Relaxed crystal structures

CoAu3Sb8 (R-3), relaxed in r2SCAN:
{"group": "R-3", "cell": {"a": 9.321, "c": 11.386}, "sites": [["Co", "3a", 0, 0, 0], ["Au", "9e", 0.5, 0, 0], ["Sb", "6c", 0, 0, 0.3761], ["Sb", "18f", 0.2327, 0.9971, 0.8818]]}

Au12As (R-3), relaxed in r2SCAN:
{"group": "R-3", "cell": {"a": 10.516, "c": 7.195}, "sites": [["As", "3a", 0, 0, 0], ["Au", "18f", 0.2309, 0.308, 0.0003], ["Au", "18f", 0.4615, 0.6152, 0.0001]]}

Au2As3 (C2/m), relaxed in r2SCAN:
{"group": "C2/m", "cell": {"a": 6.169, "b": 15.46, "c": 5.027, "beta": 110.22}, "sites": [["Au", "4f", 0.25, 0.25, 0.5], ["Au", "4g", 0, 0.3854, 0], ["As", "4i", 0.2046, 0, 0.5047], ["As", "8j", 0.1868, 0.1251, 0.189]]}

AuAs (P42/mmc), relaxed in r2SCAN:
{"group": "P4_2/mmc", "cell": {"a": 3.997, "c": 6.07}, "sites": [["Au", "2c", 0, 0.5, 0], ["As", "2e", 0, 0, 0.25]]}

AuAs2 (Pbcn), relaxed in r2SCAN:
{"group": "Pbcn", "cell": {"a": 14.691, "b": 6.047, "c": 6.142}, "sites": [["Au", "8d", 0.114, 0.242, 0.1646], ["As", "8d", 0.4177, 0.1338, 0.2828], ["As", "8d", 0.3336, 0.3698, 0.0367]]}

CoAu7As16 (P1), relaxed in r2SCAN:
{"group": "P1", "cell": {"a": 8.627, "b": 8.621, "c": 7.983, "alpha": 117.37, "beta": 85.92, "gamma": 89.22}, "sites": [["Co", "1a", 0.1868, 0.065, 0.2949], ["Au", "1a", 0.6905, 0.5427, 0.2272], ["Au", "1a", 0.1934, 0.545, 0.2374], ["Au", "1a", 0.6911, 0.0442, 0.2415], ["Au", "1a", 0.8121, 0.9375, 0.7566], ["Au", "1a", 0.3118, 0.4434, 0.7647], ["Au", "1a", 0.8067, 0.4534, 0.7765], ["Au", "1a", 0.3076, 0.9408, 0.7503], ["As", "1a", 0.5611, 0.2674, 0.1709], ["As", "1a", 0.0719, 0.7929, 0.1937], ["As", "1a", 0.4307, 0.9077, 0.1968], ["As", "1a", 0.9521, 0.3796, 0.1614], ["As", "1a", 0.3001, 0.3208, 0.3232], ["As", "1a", 0.8075, 0.8337, 0.3371], ["As", "1a", 0.9438, 0.1949, 0.318], ["As", "1a", 0.4337, 0.7117, 0.337], ["As", "1a", 0.431, 0.7313, 0.8492], ["As", "1a", 0.9397, 0.2139, 0.8178], ["As", "1a", 0.5531, 0.1014, 0.8276], ["As", "1a", 0.0543, 0.6135, 0.8479], ["As", "1a", 0.6847, 0.6556, 0.674], ["As", "1a", 0.1959, 0.1476, 0.6391], ["As", "1a", 0.069, 0.7688, 0.6626], ["As", "1a", 0.5714, 0.2794, 0.6664]]}

Au4GeAs7 (P1), relaxed in r2SCAN:
{"group": "P1", "cell": {"a": 6.104, "b": 6.199, "c": 8.002, "alpha": 105.38, "beta": 67.68, "gamma": 90.29}, "sites": [["Au", "1a", 0.1255, 0.2639, 0.233], ["Au", "1a", 0.6268, 0.7673, 0.2325], ["Au", "1a", 0.8692, 0.78, 0.7401], ["Au", "1a", 0.3635, 0.2822, 0.745], ["Ge", "1a", 0.2767, 0.8662, 0.1643], ["As", "1a", 0.5451, 0.3631, 0.1584], ["As", "1a", 0.7141, 0.1844, 0.8154], ["As", "1a", 0.4442, 0.6866, 0.8202], ["As", "1a", 0.9588, 0.6677, 0.3215], ["As", "1a", 0.7058, 0.1686, 0.3195], ["As", "1a", 0.036, 0.3772, 0.6518], ["As", "1a", 0.2913, 0.8747, 0.6505]]}

NiAu8 (I4/mmm), relaxed in revTPSS:
{"group": "I4/mmm", "cell": {"a": 8.54, "c": 4.018}, "sites": [["Ni", "2a", 0, 0, 0], ["Au", "8h", 0.3379, 0.3379, 0], ["Au", "8i", 0.3286, 0, 0]]}

Au8GeAs15 (P1), relaxed in r2SCAN:
{"group": "P1", "cell": {"a": 14.569, "b": 6.049, "c": 6.155, "alpha": 89.89, "beta": 89.86, "gamma": 90}, "sites": [["Au", "1a", 0.116, 0.242, 0.165], ["Au", "1a", 0.3757, 0.2423, 0.6671], ["Au", "1a", 0.8832, 0.2405, 0.3377], ["Au", "1a", 0.6131, 0.2496, 0.8405], ["Au", "1a", 0.8837, 0.7558, 0.8374], ["Au", "1a", 0.6129, 0.7372, 0.3391], ["Au", "1a", 0.1146, 0.7546, 0.6656], ["Au", "1a", 0.3782, 0.7358, 0.1716], ["Ge", "1a", 0.4105, 0.1268, 0.2883], ["As", "1a", 0.0815, 0.3638, 0.7844], ["As", "1a", 0.5777, 0.128, 0.2216], ["As", "1a", 0.9156, 0.3643, 0.7187], ["As", "1a", 0.5794, 0.8597, 0.7213], ["As", "1a", 0.9157, 0.6321, 0.2189], ["As", "1a", 0.4129, 0.8569, 0.7894], ["As", "1a", 0.0816, 0.6321, 0.2845], ["As", "1a", 0.3271, 0.3589, 0.0426], ["As", "1a", 0.1658, 0.1276, 0.5379], ["As", "1a", 0.6634, 0.3617, 0.4652], ["As", "1a", 0.8314, 0.128, 0.9658], ["As", "1a", 0.664, 0.6239, 0.9665], ["As", "1a", 0.8311, 0.8674, 0.4657], ["As", "1a", 0.3297, 0.62, 0.5428], ["As", "1a", 0.1662, 0.8678, 0.0374]]}
